Relaxed structures from a DFT study of cyclo[C(O)CH2CH2CHCHCH2CH2CH] adsorbed on Cu(111)

They can include metastable forms and reference structures, such as a clean host or a free molecule. Learned potentials proposed many of the starting structures, and made any amorphous part.

A slab (C8Cu64H11O), relaxed in rev-vdW-DF2 with the first 32 atoms held:
84
Lattice="10.2041 0 0 -5.102 8.837 0 0 0 25" pbc="T T F"
Cu 1.276 0.736 6
Cu 3.826 0.736 6
Cu 6.378 0.736 6
Cu 8.929 0.736 6
Cu 0 2.946 6
Cu 2.551 2.946 6
Cu 5.102 2.946 6
Cu 7.653 2.946 6
Cu -1.276 5.155 6
Cu 1.275 5.155 6
Cu 3.826 5.155 6
Cu 6.378 5.155 6
Cu -2.551 7.364 6
Cu 0 7.364 6
Cu 2.551 7.364 6
Cu 5.102 7.364 6
Cu 0 0 8.083
Cu 2.551 0 8.083
Cu 5.102 0 8.083
Cu 7.653 0 8.083
Cu -1.276 2.209 8.083
Cu 1.275 2.209 8.083
Cu 3.826 2.209 8.083
Cu 6.378 2.209 8.083
Cu -2.551 4.418 8.083
Cu 0 4.418 8.083
Cu 2.551 4.418 8.083
Cu 5.102 4.418 8.083
Cu -3.827 6.628 8.083
Cu -1.276 6.628 8.083
Cu 1.276 6.628 8.083
Cu 3.826 6.628 8.083
Cu 2.521 1.497 10.125
Cu -1.303 3.696 10.145
Cu 1.242 3.692 10.139
Cu 3.799 3.704 10.127
Cu 6.349 3.696 10.137
Cu -2.587 5.905 10.142
Cu -0.031 5.903 10.136
Cu 5.069 5.911 10.143
Cu -3.862 8.12 10.135
Cu -1.31 8.122 10.133
Cu -0.049 1.485 10.178
Cu 5.092 1.483 10.159
Cu 7.637 1.468 10.203
Cu 2.521 5.933 10.17
Cu 1.245 8.116 10.161
Cu 3.783 8.131 10.188
Cu 1.285 0.76 12.176
Cu 3.772 0.758 12.188
Cu 6.286 0.773 12.235
Cu -0.035 2.999 12.224
Cu 2.528 2.977 12.175
Cu 5.057 2.98 12.199
Cu 7.613 2.992 12.182
Cu -1.335 5.179 12.202
Cu 1.223 5.163 12.181
Cu 3.795 5.167 12.202
Cu 6.334 5.174 12.213
Cu -0.106 7.347 12.163
Cu -2.6 7.38 12.209
Cu 5.088 7.37 12.178
Cu 9.004 0.793 12.348
Cu 2.485 7.335 12.256
O 1.942 8.549 13.842
H 4.255 7.738 14.237
H 1.591 1.374 14.446
C 7.946 0.377 14.575
H 6.768 2.139 14.598
H 0.875 3.629 14.615
C 4.15 8.759 14.644
C 0.257 2.869 15.113
H -1.31 4.241 15.147
C 7.317 1.521 15.337
C 0.964 1.569 15.346
C -0.991 3.235 15.447
C 0.137 0.305 15.622
H -4.25 8.303 15.638
H 6.53 1.059 15.962
H 1.7 1.697 16.164
C 8.196 2.428 16.207
H 9.924 0.348 16.641
H 7.516 3.129 16.718
H 8.674 1.842 17.003

A slab (C8Cu64H11O), relaxed in rev-vdW-DF2 with the first 32 atoms held:
84
Lattice="10.2041 0 0 -5.102 8.837 0 0 0 25" pbc="T T F"
Cu 1.276 0.736 6
Cu 3.826 0.736 6
Cu 6.378 0.736 6
Cu 8.929 0.736 6
Cu 0 2.946 6
Cu 2.551 2.946 6
Cu 5.102 2.946 6
Cu 7.653 2.946 6
Cu -1.276 5.155 6
Cu 1.275 5.155 6
Cu 3.826 5.155 6
Cu 6.378 5.155 6
Cu -2.551 7.364 6
Cu 0 7.364 6
Cu 2.551 7.364 6
Cu 5.102 7.364 6
Cu 0 0 8.083
Cu 2.551 0 8.083
Cu 5.102 0 8.083
Cu 7.653 0 8.083
Cu -1.276 2.209 8.083
Cu 1.275 2.209 8.083
Cu 3.826 2.209 8.083
Cu 6.378 2.209 8.083
Cu -2.551 4.418 8.083
Cu 0 4.418 8.083
Cu 2.551 4.418 8.083
Cu 5.102 4.418 8.083
Cu -3.827 6.628 8.083
Cu -1.276 6.628 8.083
Cu 1.276 6.628 8.083
Cu 3.826 6.628 8.083
Cu 7.615 1.49 10.14
Cu -1.301 3.702 10.126
Cu 1.246 3.695 10.143
Cu 3.795 3.698 10.138
Cu 6.352 3.696 10.125
Cu -0.032 5.911 10.137
Cu 2.514 5.907 10.141
Cu 5.073 5.905 10.136
Cu 1.243 8.124 10.145
Cu 3.79 8.12 10.134
Cu -0.01 1.48 10.166
Cu 2.524 1.475 10.187
Cu 5.06 1.482 10.177
Cu -2.579 5.931 10.162
Cu -3.859 8.119 10.161
Cu -1.318 8.143 10.198
Cu 6.366 0.749 12.236
Cu 8.875 0.753 12.185
Cu -0.046 2.974 12.203
Cu 2.513 2.998 12.186
Cu 5.086 3.013 12.173
Cu 7.631 2.977 12.169
Cu -1.302 5.164 12.197
Cu 1.232 5.174 12.214
Cu 3.772 5.176 12.207
Cu 6.331 5.163 12.184
Cu -2.605 7.328 12.234
Cu 4.999 7.345 12.164
Cu -0.015 7.372 12.177
Cu 2.504 7.374 12.205
Cu 1.184 0.759 12.256
Cu 3.868 0.849 12.331
O -3.08 8.517 13.837
H 2.331 2.099 14.254
H 5.63 3.181 14.422
H -0.992 7.185 14.529
C 3.037 0.177 14.556
C 3.205 1.549 14.643
H 7.361 1.562 14.607
C 6.401 1.331 15.089
H 1.854 8.161 15.114
C 5.54 2.533 15.324
C -1.302 7.934 15.288
C 6.182 0.044 15.407
C 4.045 2.345 15.618
H 3.609 3.357 15.651
H -2.053 7.412 15.909
H 5.986 3.142 16.135
C -0.094 8.309 16.155
H 3.913 1.941 16.634
H 0.237 7.381 16.649
H 4.695 0.145 16.965

A slab (C8Cu64H11O), relaxed in rev-vdW-DF2 with the first 32 atoms held:
84
Lattice="10.2041 0 0 -5.102 8.837 0 0 0 25" pbc="T T F"
Cu 1.276 0.736 6
Cu 3.826 0.736 6
Cu 6.378 0.736 6
Cu 8.929 0.736 6
Cu 0 2.946 6
Cu 2.551 2.946 6
Cu 5.102 2.946 6
Cu 7.653 2.946 6
Cu -1.276 5.155 6
Cu 1.275 5.155 6
Cu 3.826 5.155 6
Cu 6.378 5.155 6
Cu -2.551 7.364 6
Cu 0 7.364 6
Cu 2.551 7.364 6
Cu 5.102 7.364 6
Cu 0 0 8.083
Cu 2.551 0 8.083
Cu 5.102 0 8.083
Cu 7.653 0 8.083
Cu -1.276 2.209 8.083
Cu 1.275 2.209 8.083
Cu 3.826 2.209 8.083
Cu 6.378 2.209 8.083
Cu -2.551 4.418 8.083
Cu 0 4.418 8.083
Cu 2.551 4.418 8.083
Cu 5.102 4.418 8.083
Cu -3.827 6.628 8.083
Cu -1.276 6.628 8.083
Cu 1.276 6.628 8.083
Cu 3.826 6.628 8.083
Cu -0.031 1.492 10.138
Cu 2.528 1.491 10.136
Cu -1.307 3.699 10.131
Cu 1.246 3.704 10.134
Cu -0.032 5.912 10.133
Cu 2.517 5.905 10.127
Cu -3.855 8.118 10.136
Cu -1.3 8.121 10.136
Cu 3.792 8.116 10.137
Cu 5.091 1.504 10.205
Cu 7.609 1.484 10.162
Cu 3.814 3.681 10.166
Cu 6.318 3.699 10.206
Cu -2.596 5.899 10.159
Cu 5.081 5.898 10.162
Cu 1.239 8.142 10.172
Cu 3.762 0.734 12.174
Cu 8.932 0.749 12.182
Cu 1.24 0.756 12.209
Cu -0.033 2.967 12.2
Cu 2.475 2.965 12.176
Cu 7.653 2.983 12.155
Cu -1.3 5.176 12.186
Cu 1.228 5.175 12.199
Cu 3.763 5.186 12.168
Cu -2.585 7.393 12.189
Cu -0.049 7.364 12.196
Cu 2.527 7.357 12.178
Cu 5.073 7.396 12.182
Cu 6.358 0.709 12.297
Cu 6.35 5.191 12.298
Cu 5.022 2.999 12.385
O 6.778 1.142 14.213
H 4.236 1.623 14.2
H 3.709 5.283 14.341
C 4.844 2.511 14.475
H -1.812 3.692 14.72
H 5.55 6.646 14.72
C 6.158 2.084 14.822
H -2.524 6.024 14.878
C 5.673 5.588 14.999
C 6.969 5.217 15.106
C 4.326 4.96 15.217
H 3.019 3.291 15.257
C 4.101 3.457 15.399
C 7.692 3.976 15.534
C 6.909 2.731 15.962
H 3.851 5.495 16.063
H 7.628 1.984 16.327
H -1.851 4.269 16.371
H 4.304 3.185 16.452
H 6.228 2.99 16.787

A slab (C8Cu64H11O), relaxed in rev-vdW-DF2 with the first 32 atoms held:
84
Lattice="10.2041 0 0 -5.102 8.837 0 0 0 25" pbc="T T F"
Cu 1.276 0.736 6
Cu 3.826 0.736 6
Cu 6.378 0.736 6
Cu 8.929 0.736 6
Cu 0 2.946 6
Cu 2.551 2.946 6
Cu 5.102 2.946 6
Cu 7.653 2.946 6
Cu -1.276 5.155 6
Cu 1.275 5.155 6
Cu 3.826 5.155 6
Cu 6.378 5.155 6
Cu -2.551 7.364 6
Cu 0 7.364 6
Cu 2.551 7.364 6
Cu 5.102 7.364 6
Cu 0 0 8.083
Cu 2.551 0 8.083
Cu 5.102 0 8.083
Cu 7.653 0 8.083
Cu -1.276 2.209 8.083
Cu 1.275 2.209 8.083
Cu 3.826 2.209 8.083
Cu 6.378 2.209 8.083
Cu -2.551 4.418 8.083
Cu 0 4.418 8.083
Cu 2.551 4.418 8.083
Cu 5.102 4.418 8.083
Cu -3.827 6.628 8.083
Cu -1.276 6.628 8.083
Cu 1.276 6.628 8.083
Cu 3.826 6.628 8.083
Cu -0.033 1.496 10.133
Cu 2.527 1.492 10.139
Cu -1.311 3.701 10.132
Cu 1.238 3.703 10.132
Cu -2.581 5.91 10.137
Cu -0.035 5.919 10.143
Cu 2.518 5.907 10.131
Cu 5.074 5.907 10.142
Cu -3.855 8.117 10.141
Cu 3.8 8.118 10.138
Cu 5.091 1.483 10.199
Cu 7.606 1.479 10.169
Cu 3.806 3.681 10.16
Cu 6.327 3.69 10.171
Cu -1.302 8.13 10.171
Cu 1.241 8.134 10.183
Cu 3.737 0.746 12.195
Cu 1.216 0.752 12.189
Cu 8.928 0.753 12.188
Cu -0.052 2.972 12.206
Cu 2.449 2.996 12.17
Cu 7.643 2.981 12.179
Cu -1.319 5.174 12.2
Cu 1.231 5.177 12.183
Cu 3.792 5.183 12.181
Cu 6.349 5.19 12.206
Cu -2.597 7.378 12.204
Cu -0.043 7.365 12.23
Cu 2.551 7.36 12.175
Cu 5.08 7.379 12.206
Cu 5.1 3.002 12.268
Cu 6.416 0.693 12.353
O 4.288 2.022 13.861
H 6.762 1.964 14.243
H 2.872 7.473 14.392
C 6.295 1.037 14.622
C 4.906 1.148 14.644
H 1.259 5.767 14.627
H 3.091 0.082 14.861
C 1.055 6.71 15.155
H -0.945 6.141 15.313
C 2.26 7.585 15.319
C 3.916 0.412 15.52
H 8.188 0.7 15.501
C 7.181 0.255 15.57
C -0.204 6.906 15.573
H 2.909 7.166 16.113
H 3.472 1.191 16.168
C -0.712 8.07 16.377
H 6.864 0.423 16.612
H -1.58 7.735 16.967
H 0.038 8.403 17.106

A slab (C8Cu64H11O), relaxed in rev-vdW-DF2 with the first 32 atoms held:
84
Lattice="10.2041 0 0 -5.102 8.837 0 0 0 25" pbc="T T F"
Cu 1.276 0.736 6
Cu 3.826 0.736 6
Cu 6.378 0.736 6
Cu 8.929 0.736 6
Cu 0 2.946 6
Cu 2.551 2.946 6
Cu 5.102 2.946 6
Cu 7.653 2.946 6
Cu -1.276 5.155 6
Cu 1.275 5.155 6
Cu 3.826 5.155 6
Cu 6.378 5.155 6
Cu -2.551 7.364 6
Cu 0 7.364 6
Cu 2.551 7.364 6
Cu 5.102 7.364 6
Cu 0 0 8.083
Cu 2.551 0 8.083
Cu 5.102 0 8.083
Cu 7.653 0 8.083
Cu -1.276 2.209 8.083
Cu 1.275 2.209 8.083
Cu 3.826 2.209 8.083
Cu 6.378 2.209 8.083
Cu -2.551 4.418 8.083
Cu 0 4.418 8.083
Cu 2.551 4.418 8.083
Cu 5.102 4.418 8.083
Cu -3.827 6.628 8.083
Cu -1.276 6.628 8.083
Cu 1.276 6.628 8.083
Cu 3.826 6.628 8.083
Cu -0.037 1.494 10.146
Cu -1.297 3.7 10.13
Cu 1.245 3.701 10.132
Cu 3.793 3.692 10.137
Cu 6.349 3.695 10.136
Cu -2.578 5.905 10.136
Cu 2.517 5.908 10.131
Cu 5.065 5.905 10.135
Cu -3.86 8.122 10.131
Cu 3.791 8.127 10.144
Cu 2.541 1.479 10.168
Cu 5.073 1.471 10.179
Cu 7.611 1.483 10.174
Cu -0.03 5.936 10.171
Cu -1.305 8.118 10.168
Cu 1.227 8.146 10.2
Cu 1.22 0.754 12.189
Cu 8.921 0.758 12.24
Cu -0.029 2.975 12.201
Cu 2.498 2.973 12.201
Cu 5.059 2.99 12.159
Cu 7.651 3.013 12.172
Cu -1.32 5.169 12.197
Cu 1.241 5.165 12.201
Cu 3.782 5.169 12.198
Cu 6.324 5.173 12.198
Cu -2.652 7.343 12.164
Cu 2.522 7.366 12.16
Cu 5.058 7.372 12.181
Cu 3.73 0.748 12.256
Cu 6.426 0.835 12.329
Cu -0.056 7.345 12.271
O -0.576 8.575 13.903
H 4.945 2.19 14.073
H 2.455 6.995 14.368
C 5.822 1.629 14.459
C 5.541 0.272 14.585
H 7.207 3.253 14.577
H 4.527 8.14 14.598
H -0.414 1.57 15.125
C 3.646 8.604 15.062
C 6.736 2.522 15.266
C 2.513 7.645 15.272
C 8.853 1.066 15.391
H 0.434 7.284 15.62
C 1.097 8.161 15.574
H 6.098 3.138 15.929
C 7.841 1.895 16.13
H 2.795 6.939 16.078
H 8.369 2.73 16.619
H 1.07 8.627 16.569
H 7.391 1.311 16.945
